Relaxed structures: In0.1875Al0.0625Ga0.75As/In0.125Al0.6875Ga0.1875As on GaAs(001)

Each layer is strained to the substrate's lattice, and an alloy is one quasirandom cell.

A superlattice of the two layers (Al17As48Ga22In9), relaxed in r2SCAN:
96
Lattice="7.9917 0 0 0 7.9917 0 0 0 34.7612" pbc="T T T"
Ga 3.993 0 0.75
Ga 0.01 3.999 0.738
Ga 3.994 3.997 0.693
In 0.015 7.982 0.799
As 5.975 3.94 2.104
As 5.889 0.081 2.246
As 2.028 3.999 2.161
As 2.111 7.989 2.302
Ga 2.039 2.039 3.649
Ga 5.947 2.051 3.644
Ga 2.054 5.955 3.658
In 5.959 5.962 3.698
As 7.987 2.1 5.003
As 3.993 2.023 5.135
As 0.113 5.899 5.11
As 3.901 5.993 5.238
In 0.012 0.03 6.57
Ga 3.973 0.031 6.599
Al 0.017 3.975 6.564
Ga 3.977 3.984 6.587
As 2.007 3.979 7.996
As 5.981 3.995 7.971
As 2.081 0.013 8.117
As 5.901 0.003 8.09
Ga 5.947 2.039 9.448
Ga 5.95 5.953 9.449
Ga 2.034 2.038 9.45
Ga 2.036 5.951 9.451
As 0.007 2.099 10.771
As 7.99 5.888 10.797
As 3.975 2.021 10.912
As 3.992 5.97 10.937
In 0.023 0.012 12.268
Ga 3.97 0.017 12.324
Ga 0.021 3.974 12.308
Ga 3.979 3.978 12.365
As 5.922 0.1 13.743
As 6.011 3.895 13.708
As 1.986 3.993 13.805
As 2.062 7.989 13.845
Ga 1.994 1.997 15.247
Ga 6 1.997 15.238
Ga 1.995 5.99 15.248
In 6.007 5.989 15.207
As 4.001 1.923 16.642
As 7.99 1.994 16.701
As 3.925 6.069 16.7
As 0.076 5.992 16.758
Al 3.999 0.004 18.15
Al 7.991 3.992 18.148
Al 7.99 0 18.151
In 4.009 3.985 18.195
As 2 7.92 19.545
As 5.993 0.004 19.6
As 1.893 4.069 19.644
As 6.11 3.991 19.701
In 1.982 1.973 21.12
Al 6.013 1.979 21.079
Ga 1.983 6.014 21.078
Al 6.01 6.012 21.066
As 4.001 5.999 22.49
As 7.986 6.011 22.514
As 4.101 1.994 22.588
As 7.883 1.991 22.62
Ga 4.011 4.017 23.958
Al 7.977 4.022 23.957
Al 4.011 7.973 23.959
Al 7.977 7.973 23.958
As 1.985 0.005 25.345
As 1.994 3.993 25.371
As 5.999 4.007 25.397
As 6.006 7.978 25.37
Al 1.98 1.982 26.791
Al 6.012 1.98 26.787
Ga 1.979 6.009 26.778
Al 6.009 6.008 26.778
As 4.008 6.097 28.129
As 3.997 1.888 28.156
As 7.971 5.992 28.224
As 7.99 1.999 28.254
In 4.022 4.009 29.631
Al 7.968 4.014 29.667
Al 4.015 7.97 29.667
Al 7.971 7.972 29.665
As 1.997 7.881 31.035
As 1.919 4.098 31.098
As 5.995 7.987 31.139
As 6.073 3.993 31.205
In 1.998 1.982 32.548
Al 5.994 1.988 32.593
Ga 1.999 5.998 32.593
Al 5.995 5.998 32.592
As 0.001 5.927 33.998
As 3.997 6.009 34.036
As 4.068 1.982 34.085
As 7.915 2.064 34.053
